Relaxed structures from a DFT study of Cu at the Σ7 (321)[-111] symmetric tilt grain boundary in fcc Al

They can include metastable forms and reference structures, such as a clean host or a free molecule. Learned potentials proposed many of the starting structures, and made any amorphous part.

A periodic cell (Al207Cu), relaxed in r2SCAN with the first 28 atoms held:
208
Lattice="9.2253 -4.3147 0 9.2253 8.6294 0 0 0 28.6391" pbc="T T T"
Al 3.16 0 0.498
Al 10.078 0 0.498
Al 7.772 4.315 0.498
Al 14.691 4.314 0.498
Al 10.19 -2.713 0.655
Al 7.884 1.602 0.655
Al 14.803 1.602 0.655
Al 12.497 5.917 0.655
Al 7.652 -1.274 1.023
Al 5.346 3.041 1.023
Al 12.265 3.041 1.023
Al 9.959 7.356 1.023
Al 5.524 0.343 1.956
Al 12.442 0.342 1.956
Al 10.136 4.657 1.956
Al 17.055 4.657 1.956
Al 3.689 -1.026 26.801
Al 10.607 -1.027 26.801
Al 8.301 3.288 26.801
Al 15.22 3.288 26.801
Al 6.038 -2.318 27.451
Al 3.732 1.997 27.451
Al 10.65 1.996 27.451
Al 8.344 6.311 27.451
Al 5.859 0.366 27.942
Al 12.777 0.365 27.942
Al 10.471 4.68 27.942
Al 17.39 4.68 27.942
Al 5.511 -2.417 2.431
Al 3.205 1.897 2.429
Al 10.124 1.897 2.431
Al 7.817 6.213 2.431
Al 3.192 -0.971 2.993
Al 10.111 -0.972 2.993
Al 7.805 3.344 2.993
Al 14.723 3.343 2.992
Al 0.919 0.585 3.426
Al 7.838 0.585 3.427
Al 5.532 4.901 3.427
Al 12.45 4.9 3.427
Al 7.823 -2.147 4.01
Al 5.517 2.168 4.008
Al 12.435 2.168 4.009
Al 10.129 6.482 4.009
Al 5.514 -0.607 4.582
Al 12.432 -0.608 4.581
Al 10.126 3.708 4.583
Al 17.045 3.707 4.582
Al 3.206 0.92 5.089
Al 10.125 0.921 5.089
Al 7.819 5.237 5.09
Al 14.738 5.235 5.091
Al 10.123 -1.864 5.635
Al 7.817 2.452 5.637
Al 14.736 2.452 5.635
Al 12.429 6.766 5.635
Al 0.907 -0.307 6.16
Al 7.825 -0.306 6.162
Al 5.519 4.008 6.158
Al 12.439 4.007 6.16
Al 7.814 -3.083 6.706
Al 5.509 1.231 6.704
Al 12.426 1.233 6.7
Al 10.119 5.548 6.703
Al 5.515 -1.543 7.234
Al 3.208 2.772 7.234
Al 10.127 2.77 7.238
Al 7.821 7.089 7.238
Al 3.206 -0.005 7.774
Al 10.123 -0.005 7.777
Al 7.818 4.309 7.778
Al 14.738 4.31 7.78
Al 10.121 -2.785 8.309
Al 7.816 1.526 8.317
Al 14.735 1.53 8.306
Al 12.429 5.844 8.307
Al 5.524 3.072 8.844
Al 12.441 3.072 8.848
Al 10.135 7.388 8.848
Al 7.827 -1.244 8.856
Al 5.509 0.291 9.397
Al 12.426 0.294 9.389
Al 10.118 4.608 9.393
Al 17.035 4.612 9.404
Al 5.515 -2.444 9.896
Al 3.206 1.867 9.889
Al 10.122 1.867 9.902
Al 7.817 6.184 9.895
Al 3.23 -0.942 10.468
Al 10.141 -0.939 10.466
Al 7.838 3.372 10.472
Al 14.753 3.373 10.472
Al 0.877 0.587 10.962
Al 7.803 0.575 10.984
Al 5.495 4.902 10.956
Al 12.409 4.9 10.959
Al 7.821 -2.153 11.55
Al 5.517 2.147 11.504
Al 12.425 2.146 11.516
Al 10.12 6.462 11.513
Al 12.426 -0.562 12.224
Al 5.526 -0.546 12.309
Al 10.105 3.745 12.263
Al 17.02 3.75 12.262
Al 3.218 1.005 12.477
Al 10.125 0.993 12.506
Al 7.816 5.316 12.488
Al 14.736 5.331 12.48
Al 10.119 -1.991 13.124
Al 14.691 2.288 13.147
Al 12.388 6.625 13.13
Al 7.759 2.276 13.154
Al 1.03 -0.368 13.623
Al 5.628 3.918 13.629
Al 12.578 3.94 13.618
Al 7.983 -0.397 13.77
Al 3.738 -0.013 14.821
Al 8.362 4.284 14.823
Al 15.298 4.301 14.814
Al 10.535 -0.014 14.883
Al 5.921 -1.635 14.996
Al 3.556 2.704 14.964
Al 10.578 2.706 14.986
Al 8.255 7.014 14.982
Al 10.774 5.583 15.349
Al 8.46 -2.953 15.353
Al 6.174 1.202 15.367
Al 13.049 1.229 15.358
Al 1.361 -0.321 16.271
Al 5.996 3.922 16.267
Al 12.909 3.956 16.27
Cu 8.305 -0.364 16.363
Al 8.312 2.317 16.695
Al 15.214 2.384 16.724
Al 12.911 6.722 16.75
Al 10.588 -1.887 16.784
Al 10.609 0.939 17.336
Al 3.711 0.961 17.302
Al 8.311 5.261 17.303
Al 15.218 5.256 17.311
Al 6.021 -0.595 17.695
Al 12.896 -0.603 17.739
Al 10.579 3.701 17.731
Al 17.497 3.718 17.731
Al 8.291 -2.164 18.28
Al 5.997 2.131 18.326
Al 12.913 2.13 18.321
Al 10.6 6.45 18.313
Al 1.372 0.595 18.892
Al 8.3 0.572 18.859
Al 5.995 4.902 18.888
Al 12.904 4.903 18.892
Al 3.693 -0.939 19.391
Al 10.614 -0.944 19.427
Al 8.301 3.358 19.38
Al 15.219 3.371 19.398
Al 5.998 -2.462 19.931
Al 3.692 1.846 19.947
Al 10.605 1.844 19.948
Al 8.305 6.161 19.943
Al 5.993 0.287 20.453
Al 12.91 0.291 20.471
Al 10.596 4.601 20.465
Al 17.517 4.606 20.463
Al 8.307 -1.249 20.997
Al 6.001 3.064 21.012
Al 12.916 3.066 21.012
Al 10.614 7.378 21.007
Al 10.605 -2.796 21.549
Al 8.298 1.522 21.538
Al 15.221 1.525 21.543
Al 12.91 5.84 21.543
Al 3.691 -0.017 22.082
Al 10.608 -0.015 22.093
Al 8.303 4.298 22.079
Al 15.219 4.302 22.082
Al 5.997 -1.552 22.613
Al 3.69 2.761 22.62
Al 10.609 2.766 22.621
Al 8.303 7.08 22.615
Al 8.287 -3.092 23.154
Al 5.982 1.218 23.154
Al 12.902 1.223 23.157
Al 10.597 5.538 23.154
Al 1.39 -0.318 23.703
Al 8.307 -0.318 23.702
Al 6.005 3.998 23.703
Al 12.921 4.001 23.704
Al 10.605 -1.895 24.207
Al 8.301 2.422 24.202
Al 15.221 2.423 24.204
Al 12.914 6.738 24.206
Al 3.669 0.916 24.778
Al 10.588 0.918 24.779
Al 8.284 5.232 24.775
Al 15.202 5.233 24.779
Al 6.014 -0.606 25.272
Al 12.935 -0.606 25.274
Al 10.628 3.711 25.274
Al 17.548 3.71 25.273
Al 8.301 -2.171 25.826
Al 5.995 2.144 25.823
Al 12.915 2.144 25.826
Al 10.609 6.458 25.826
Al 1.396 0.54 26.572
Al 8.314 0.542 26.567
Al 6.009 4.856 26.57
Al 12.927 4.855 26.571

A periodic cell (Al207Cu), relaxed in r2SCAN with the first 28 atoms held:
208
Lattice="9.2253 -4.3147 0 9.2253 8.6294 0 0 0 28.6391" pbc="T T T"
Al 3.16 0 0.498
Al 10.078 0 0.498
Al 7.772 4.315 0.498
Al 14.691 4.314 0.498
Al 10.19 -2.713 0.655
Al 7.884 1.602 0.655
Al 14.803 1.602 0.655
Al 12.497 5.917 0.655
Al 7.652 -1.274 1.023
Al 5.346 3.041 1.023
Al 12.265 3.041 1.023
Al 9.959 7.356 1.023
Al 5.524 0.343 1.956
Al 12.442 0.342 1.956
Al 10.136 4.657 1.956
Al 17.055 4.657 1.956
Al 3.689 -1.026 26.801
Al 10.607 -1.027 26.801
Al 8.301 3.288 26.801
Al 15.22 3.288 26.801
Al 6.038 -2.318 27.451
Al 3.732 1.997 27.451
Al 10.65 1.996 27.451
Al 8.344 6.311 27.451
Al 5.859 0.366 27.942
Al 12.777 0.365 27.942
Al 10.471 4.68 27.942
Al 17.39 4.68 27.942
Al 5.507 -2.415 2.428
Al 3.202 1.899 2.43
Al 10.121 1.901 2.429
Al 7.814 6.213 2.43
Al 3.187 -0.967 2.993
Al 10.106 -0.967 2.992
Al 7.801 3.35 2.992
Al 14.72 3.347 2.992
Al 0.915 0.591 3.427
Al 7.833 0.592 3.428
Al 5.528 4.906 3.426
Al 12.446 4.905 3.428
Al 7.815 -2.142 4.009
Al 5.511 2.174 4.008
Al 12.43 2.173 4.009
Al 10.122 6.488 4.007
Al 5.505 -0.602 4.581
Al 12.426 -0.6 4.581
Al 10.119 3.715 4.583
Al 17.038 3.714 4.581
Al 3.198 0.927 5.09
Al 10.117 0.93 5.088
Al 7.811 5.244 5.091
Al 14.73 5.243 5.09
Al 10.113 -1.854 5.632
Al 7.808 2.461 5.636
Al 14.728 2.461 5.636
Al 12.418 6.775 5.637
Al 0.895 -0.297 6.157
Al 7.814 -0.298 6.159
Al 5.51 4.019 6.159
Al 12.429 4.021 6.162
Al 7.803 -3.073 6.706
Al 5.497 1.242 6.702
Al 12.417 1.246 6.702
Al 10.107 5.56 6.704
Al 5.501 -1.532 7.238
Al 3.199 2.785 7.23
Al 10.116 2.789 7.236
Al 7.808 7.1 7.234
Al 3.193 0.006 7.777
Al 10.112 0.013 7.768
Al 7.806 4.324 7.78
Al 14.722 4.326 7.778
Al 10.11 -2.767 8.304
Al 7.801 1.545 8.307
Al 14.721 1.545 8.307
Al 12.413 5.863 8.315
Al 7.813 -1.229 8.85
Al 5.51 3.09 8.847
Al 12.423 3.088 8.849
Al 10.121 7.404 8.849
Al 5.488 0.308 9.392
Al 12.408 0.304 9.401
Al 10.101 4.63 9.397
Al 17.02 4.622 9.395
Al 5.486 -2.427 9.902
Al 3.2 1.885 9.882
Al 10.105 1.88 9.894
Al 7.798 6.197 9.891
Al 3.207 -0.902 10.495
Al 10.126 -0.919 10.458
Al 7.823 3.385 10.476
Al 14.731 3.393 10.467
Al 0.864 0.632 10.945
Al 7.771 0.594 10.955
Al 5.477 4.916 10.963
Al 12.381 4.927 10.964
Al 7.803 -2.172 11.51
Al 5.484 2.168 11.519
Al 12.409 2.165 11.513
Al 10.09 6.516 11.528
Al 5.48 -0.529 12.303
Al 12.389 -0.522 12.309
Al 10.084 3.778 12.262
Al 16.988 3.754 12.251
Al 10.114 1.022 12.48
Al 3.154 1.104 12.508
Al 7.802 5.342 12.485
Al 14.703 5.345 12.498
Cu 10.026 -1.954 12.859
Al 7.758 2.249 13.154
Al 14.664 2.317 13.151
Al 12.319 6.627 13.157
Al 8.028 -0.459 13.606
Al 1.025 -0.2 13.577
Al 5.664 3.944 13.627
Al 12.533 3.937 13.631
Al 10.634 -0.241 14.72
Al 3.769 -0.017 14.797
Al 8.362 4.279 14.802
Al 15.366 4.313 14.811
Al 10.526 2.583 14.934
Al 5.97 -1.624 14.986
Al 3.705 2.675 15.046
Al 8.325 7.017 14.96
Al 8.588 -2.932 15.153
Al 13.042 1.211 15.344
Al 6.19 1.23 15.365
Al 10.781 5.503 15.393
Al 1.38 -0.373 16.236
Al 8.318 -0.358 16.279
Al 6.008 3.941 16.277
Al 12.947 3.928 16.263
Al 8.324 2.386 16.744
Al 15.245 2.374 16.701
Al 12.924 6.705 16.727
Al 10.64 -1.947 16.788
Al 10.658 0.913 17.241
Al 3.725 0.919 17.314
Al 8.34 5.251 17.297
Al 15.24 5.257 17.306
Al 5.999 -0.624 17.744
Al 10.619 3.679 17.725
Al 17.519 3.705 17.712
Al 12.926 -0.627 17.764
Al 8.31 -2.202 18.319
Al 6.016 2.11 18.325
Al 12.933 2.109 18.307
Al 10.626 6.428 18.312
Al 1.391 0.561 18.887
Al 8.325 0.576 18.892
Al 6.011 4.892 18.886
Al 12.928 4.89 18.884
Al 3.702 -0.96 19.403
Al 10.622 -0.953 19.402
Al 8.321 3.363 19.395
Al 15.234 3.355 19.386
Al 6.006 -2.483 19.949
Al 10.628 1.827 19.922
Al 8.319 6.153 19.935
Al 3.703 1.828 19.951
Al 6.002 0.274 20.472
Al 12.919 0.278 20.472
Al 10.614 4.588 20.46
Al 17.528 4.589 20.467
Al 8.318 -1.263 21.011
Al 6.013 3.054 21.011
Al 12.931 3.052 21.003
Al 10.623 7.363 21.012
Al 10.615 -2.804 21.543
Al 8.313 1.513 21.544
Al 15.231 1.514 21.542
Al 12.922 5.824 21.545
Al 3.699 -0.028 22.087
Al 10.619 -0.025 22.086
Al 8.314 4.29 22.08
Al 15.23 4.286 22.084
Al 6.005 -1.562 22.62
Al 3.699 2.754 22.621
Al 10.62 2.753 22.613
Al 8.311 7.068 22.618
Al 8.298 -3.102 23.155
Al 5.993 1.213 23.157
Al 12.911 1.216 23.156
Al 10.605 5.526 23.155
Al 1.397 -0.324 23.704
Al 8.317 -0.323 23.706
Al 6.011 3.991 23.703
Al 12.929 3.989 23.703
Al 10.613 -1.898 24.205
Al 8.308 2.418 24.205
Al 15.226 2.416 24.205
Al 12.919 6.729 24.207
Al 3.676 0.913 24.779
Al 10.595 0.914 24.777
Al 8.289 5.227 24.777
Al 15.208 5.226 24.776
Al 6.021 -0.608 25.274
Al 12.938 -0.607 25.274
Al 10.633 3.705 25.272
Al 17.552 3.705 25.273
Al 8.305 -2.175 25.826
Al 5.999 2.142 25.825
Al 12.917 2.142 25.825
Al 10.612 6.455 25.825
Al 1.397 0.538 26.57
Al 8.316 0.54 26.57
Al 6.011 4.855 26.57
Al 12.929 4.855 26.567

A periodic cell (Al207Cu), relaxed in r2SCAN with the first 28 atoms held:
208
Lattice="9.2253 -4.3147 0 9.2253 8.6294 0 0 0 28.6391" pbc="T T T"
Al 3.16 0 0.498
Al 10.078 0 0.498
Al 7.772 4.315 0.498
Al 14.691 4.314 0.498
Al 10.19 -2.713 0.655
Al 7.884 1.602 0.655
Al 14.803 1.602 0.655
Al 12.497 5.917 0.655
Al 7.652 -1.274 1.023
Al 5.346 3.041 1.023
Al 12.265 3.041 1.023
Al 9.959 7.356 1.023
Al 5.524 0.343 1.956
Al 12.442 0.342 1.956
Al 10.136 4.657 1.956
Al 17.055 4.657 1.956
Al 3.689 -1.026 26.801
Al 10.607 -1.027 26.801
Al 8.301 3.288 26.801
Al 15.22 3.288 26.801
Al 6.038 -2.318 27.451
Al 3.732 1.997 27.451
Al 10.65 1.996 27.451
Al 8.344 6.311 27.451
Al 5.859 0.366 27.942
Al 12.777 0.365 27.942
Al 10.471 4.68 27.942
Al 17.39 4.68 27.942
Al 5.512 -2.418 2.428
Al 3.204 1.897 2.43
Al 10.125 1.897 2.429
Al 7.819 6.212 2.431
Al 3.195 -0.972 2.991
Al 10.112 -0.973 2.991
Al 7.807 3.341 2.994
Al 14.726 3.343 2.991
Al 0.919 0.584 3.425
Al 7.839 0.584 3.425
Al 5.533 4.898 3.423
Al 12.453 4.899 3.424
Al 7.823 -2.147 4.008
Al 5.519 2.165 4.01
Al 12.439 2.166 4.006
Al 10.133 6.484 4.008
Al 5.518 -0.608 4.582
Al 12.435 -0.61 4.579
Al 10.13 3.707 4.58
Al 17.048 3.71 4.582
Al 3.211 0.919 5.09
Al 10.129 0.92 5.085
Al 7.823 5.236 5.087
Al 14.741 5.237 5.088
Al 10.125 -1.866 5.632
Al 7.821 2.449 5.639
Al 14.742 2.452 5.631
Al 12.435 6.768 5.633
Al 0.913 -0.306 6.159
Al 7.831 -0.305 6.166
Al 5.524 4.007 6.152
Al 12.444 4.009 6.155
Al 7.818 -3.078 6.706
Al 5.518 1.229 6.709
Al 12.435 1.233 6.696
Al 10.125 5.546 6.699
Al 5.524 -1.538 7.239
Al 3.213 2.768 7.23
Al 10.131 2.768 7.234
Al 7.828 7.087 7.228
Al 3.216 -0.004 7.776
Al 10.137 -0.008 7.759
Al 7.822 4.302 7.772
Al 14.744 4.307 7.768
Al 10.121 -2.78 8.307
Al 7.822 1.517 8.336
Al 14.743 1.529 8.301
Al 12.432 5.843 8.299
Al 5.522 3.073 8.828
Al 12.446 3.07 8.841
Al 10.139 7.388 8.839
Al 7.835 -1.21 8.868
Al 5.551 0.289 9.412
Al 12.424 0.292 9.386
Al 10.122 4.596 9.391
Al 17.041 4.615 9.39
Al 5.514 -2.457 9.876
Al 3.21 1.868 9.889
Al 10.111 1.852 9.884
Al 7.827 6.179 9.881
Al 3.239 -0.937 10.456
Al 10.121 -0.922 10.456
Al 7.846 3.341 10.451
Al 14.765 3.369 10.467
Cu 7.811 0.598 10.922
Al 5.501 4.888 10.947
Al 0.881 0.592 10.953
Al 12.422 4.898 10.954
Al 7.822 -2.115 11.487
Al 5.541 2.13 11.469
Al 12.426 2.143 11.507
Al 10.133 6.462 11.502
Al 12.408 -0.565 12.244
Al 5.539 -0.545 12.216
Al 10.121 3.75 12.262
Al 17.031 3.764 12.254
Al 10.098 0.997 12.442
Al 3.23 1.005 12.475
Al 7.831 5.315 12.465
Al 14.759 5.341 12.469
Al 7.783 2.266 13.047
Al 10.082 -2.037 13.132
Al 14.706 2.272 13.134
Al 12.411 6.623 13.125
Al 1.039 -0.401 13.624
Al 7.969 -0.38 13.588
Al 5.662 3.885 13.605
Al 12.585 3.928 13.62
Al 3.74 -0.017 14.822
Al 10.647 -0.014 14.794
Al 8.341 4.256 14.795
Al 15.264 4.293 14.805
Al 5.939 -1.616 14.957
Al 3.62 2.695 14.968
Al 10.561 2.696 14.984
Al 8.231 6.986 14.967
Al 6.179 1.269 15.283
Al 13.075 1.253 15.336
Al 10.763 5.568 15.338
Al 8.46 -3.077 15.357
Al 1.376 -0.36 16.275
Al 8.286 -0.36 16.257
Al 5.984 3.954 16.265
Al 12.905 3.959 16.273
Al 10.601 -1.914 16.732
Al 8.298 2.39 16.744
Al 15.216 2.394 16.737
Al 12.91 6.709 16.741
Al 3.697 0.959 17.306
Al 10.619 0.951 17.297
Al 8.317 5.266 17.288
Al 15.234 5.271 17.297
Al 5.971 -0.599 17.728
Al 12.892 -0.603 17.733
Al 10.587 3.709 17.739
Al 17.505 3.708 17.736
Al 8.298 -2.183 18.317
Al 5.989 2.131 18.317
Al 12.91 2.129 18.319
Al 10.604 6.442 18.32
Al 1.377 0.59 18.891
Al 8.294 0.586 18.888
Al 5.991 4.905 18.888
Al 12.908 4.903 18.891
Al 3.685 -0.94 19.4
Al 10.604 -0.941 19.398
Al 8.298 3.376 19.397
Al 15.217 3.376 19.397
Al 5.993 -2.465 19.941
Al 3.686 1.848 19.945
Al 10.605 1.846 19.943
Al 8.299 6.16 19.939
Al 5.983 0.288 20.469
Al 12.903 0.289 20.469
Al 10.596 4.605 20.471
Al 17.515 4.603 20.468
Al 8.303 -1.25 21.011
Al 5.996 3.065 21.01
Al 12.915 3.064 21.012
Al 10.609 7.38 21.01
Al 10.603 -2.791 21.545
Al 8.296 1.524 21.543
Al 15.216 1.525 21.544
Al 12.909 5.84 21.546
Al 3.687 -0.015 22.087
Al 10.605 -0.015 22.086
Al 8.299 4.3 22.086
Al 15.218 4.3 22.085
Al 5.994 -1.551 22.62
Al 3.688 2.764 22.62
Al 10.606 2.764 22.619
Al 8.3 7.078 22.618
Al 8.287 -3.093 23.158
Al 5.981 1.223 23.157
Al 12.9 1.222 23.157
Al 10.593 5.537 23.157
Al 1.388 -0.316 23.704
Al 8.307 -0.316 23.705
Al 6.001 4 23.705
Al 12.919 4 23.706
Al 10.605 -1.891 24.206
Al 8.299 2.424 24.205
Al 15.218 2.424 24.204
Al 12.912 6.738 24.205
Al 3.669 0.919 24.779
Al 10.588 0.919 24.778
Al 8.281 5.234 24.778
Al 15.2 5.233 24.779
Al 6.015 -0.603 25.274
Al 12.934 -0.604 25.273
Al 10.627 3.712 25.274
Al 17.546 3.711 25.274
Al 8.302 -2.17 25.826
Al 5.995 2.145 25.826
Al 12.914 2.145 25.826
Al 10.608 6.46 25.827
Al 1.396 0.542 26.57
Al 8.314 0.541 26.572
Al 6.008 4.856 26.57
Al 12.928 4.855 26.573

A periodic cell (Al207Cu), relaxed in r2SCAN with the first 28 atoms held:
208
Lattice="9.2253 -4.3147 0 9.2253 8.6294 0 0 0 28.6391" pbc="T T T"
Al 3.16 0 0.498
Al 10.078 0 0.498
Al 7.772 4.315 0.498
Al 14.691 4.314 0.498
Al 10.19 -2.713 0.655
Al 7.884 1.602 0.655
Al 14.803 1.602 0.655
Al 12.497 5.917 0.655
Al 7.652 -1.274 1.023
Al 5.346 3.041 1.023
Al 12.265 3.041 1.023
Al 9.959 7.356 1.023
Al 5.524 0.343 1.956
Al 12.442 0.342 1.956
Al 10.136 4.657 1.956
Al 17.055 4.657 1.956
Al 3.689 -1.026 26.801
Al 10.607 -1.027 26.801
Al 8.301 3.288 26.801
Al 15.22 3.288 26.801
Al 6.038 -2.318 27.451
Al 3.732 1.997 27.451
Al 10.65 1.996 27.451
Al 8.344 6.311 27.451
Al 5.859 0.366 27.942
Al 12.777 0.365 27.942
Al 10.471 4.68 27.942
Al 17.39 4.68 27.942
Al 5.515 -2.416 2.425
Al 3.209 1.898 2.428
Al 10.127 1.899 2.426
Al 7.821 6.214 2.427
Al 3.198 -0.969 2.99
Al 10.118 -0.971 2.99
Al 7.811 3.345 2.989
Al 14.731 3.345 2.989
Al 0.925 0.586 3.421
Al 7.845 0.586 3.42
Al 5.538 4.902 3.419
Al 12.457 4.901 3.42
Al 7.832 -2.146 4.002
Al 5.525 2.169 4.003
Al 12.444 2.171 4.003
Al 10.137 6.486 4.002
Al 5.524 -0.606 4.575
Al 12.444 -0.606 4.577
Al 10.138 3.709 4.577
Al 17.057 3.71 4.576
Al 3.218 0.923 5.083
Al 10.138 0.924 5.082
Al 7.831 5.237 5.081
Al 14.75 5.238 5.08
Al 10.138 -1.861 5.628
Al 7.831 2.454 5.626
Al 14.749 2.454 5.626
Al 12.442 6.769 5.627
Al 7.843 -0.303 6.149
Al 5.536 4.01 6.148
Al 12.454 4.01 6.15
Al 0.922 -0.305 6.152
Al 7.832 -3.08 6.692
Al 5.526 1.235 6.692
Al 12.443 1.235 6.694
Al 10.136 5.55 6.692
Al 5.534 -1.538 7.223
Al 3.226 2.775 7.226
Al 10.147 2.774 7.229
Al 7.841 7.089 7.224
Al 3.225 0 7.766
Al 10.147 -0.001 7.771
Al 7.841 4.312 7.763
Al 14.757 4.315 7.761
Al 10.145 -2.782 8.298
Al 7.841 1.532 8.296
Al 14.758 1.532 8.292
Al 12.449 5.848 8.294
Al 7.854 -1.24 8.836
Al 5.547 3.076 8.829
Al 12.462 3.075 8.837
Al 10.159 7.392 8.837
Al 5.532 0.296 9.38
Al 12.451 0.298 9.387
Al 10.144 4.612 9.381
Al 17.063 4.611 9.382
Al 5.539 -2.441 9.877
Al 3.23 1.872 9.878
Al 10.154 1.872 9.895
Al 7.847 6.186 9.877
Al 14.782 3.38 10.446
Al 3.252 -0.934 10.455
Al 10.176 -0.934 10.464
Al 7.865 3.38 10.451
Al 7.831 0.588 10.946
Al 5.525 4.905 10.938
Al 12.44 4.908 10.944
Al 0.909 0.594 10.952
Al 7.857 -2.159 11.499
Al 12.467 2.149 11.519
Al 5.539 2.153 11.488
Al 10.158 6.469 11.498
Al 12.452 -0.564 12.249
Al 5.53 -0.545 12.246
Al 17.06 3.76 12.231
Al 10.138 3.751 12.253
Al 3.234 1.009 12.467
Al 10.162 1.007 12.497
Al 7.865 5.326 12.471
Al 14.779 5.343 12.463
Al 7.8 2.299 13.113
Al 14.749 2.33 13.097
Al 12.429 6.64 13.13
Al 10.123 -1.995 13.15
Al 1.048 -0.38 13.622
Al 7.975 -0.388 13.62
Al 5.682 3.937 13.595
Al 12.6 3.964 13.595
Al 3.729 0.017 14.828
Al 10.745 0.019 14.843
Al 8.348 4.281 14.821
Al 15.238 4.305 14.818
Al 5.926 -1.603 14.97
Al 10.604 2.699 14.992
Al 3.669 2.756 15.004
Al 8.211 7.004 14.962
Al 8.445 -3.069 15.333
Al 6.167 1.273 15.337
Al 10.767 5.573 15.307
Cu 12.855 1.155 16.012
Al 1.355 -0.365 16.273
Al 8.313 -0.354 16.268
Al 12.868 3.876 16.252
Al 5.908 3.99 16.256
Al 10.588 -1.932 16.734
Al 8.292 2.404 16.747
Al 15.141 2.366 16.703
Al 12.895 6.689 16.716
Al 3.679 0.952 17.317
Al 10.594 0.959 17.341
Al 8.267 5.273 17.299
Al 15.202 5.26 17.304
Al 5.96 -0.6 17.726
Al 17.473 3.7 17.725
Al 12.87 -0.645 17.816
Al 10.556 3.727 17.753
Al 8.277 -2.191 18.314
Al 5.978 2.138 18.313
Al 10.583 6.444 18.317
Al 12.889 2.136 18.391
Al 1.355 0.581 18.895
Al 8.269 0.583 18.902
Al 5.982 4.898 18.91
Al 12.888 4.893 18.88
Al 3.675 -0.952 19.395
Al 10.58 -0.948 19.408
Al 8.283 3.372 19.41
Al 15.201 3.364 19.389
Al 5.977 -2.473 19.941
Al 8.287 6.162 19.95
Al 3.675 1.827 19.971
Al 10.586 1.847 19.963
Al 5.972 0.283 20.469
Al 12.892 0.284 20.494
Al 10.583 4.604 20.477
Al 17.5 4.6 20.468
Al 8.286 -1.256 21.018
Al 5.986 3.056 21.023
Al 12.903 3.071 21.038
Al 10.6 7.377 21.011
Al 12.901 5.836 21.543
Al 10.587 -2.796 21.552
Al 8.282 1.519 21.554
Al 15.206 1.523 21.556
Al 3.677 -0.023 22.092
Al 10.593 -0.019 22.091
Al 8.29 4.296 22.093
Al 15.211 4.298 22.085
Al 5.986 -1.555 22.62
Al 3.678 2.758 22.633
Al 10.594 2.761 22.63
Al 8.293 7.078 22.622
Al 8.279 -3.096 23.16
Al 5.973 1.217 23.162
Al 12.891 1.219 23.171
Al 10.587 5.536 23.162
Al 1.382 -0.319 23.707
Al 8.299 -0.318 23.711
Al 5.994 3.996 23.711
Al 12.914 3.999 23.711
Al 10.598 -1.896 24.211
Al 8.291 2.42 24.211
Al 15.212 2.422 24.209
Al 12.907 6.734 24.207
Al 3.664 0.915 24.783
Al 10.581 0.917 24.783
Al 8.276 5.231 24.783
Al 15.196 5.231 24.779
Al 6.012 -0.607 25.276
Al 12.93 -0.605 25.28
Al 10.624 3.711 25.277
Al 17.543 3.709 25.277
Al 8.297 -2.171 25.831
Al 5.993 2.143 25.829
Al 12.912 2.145 25.831
Al 10.605 6.46 25.83
Al 1.395 0.54 26.574
Al 8.312 0.538 26.575
Al 6.007 4.854 26.574
Al 12.926 4.856 26.575
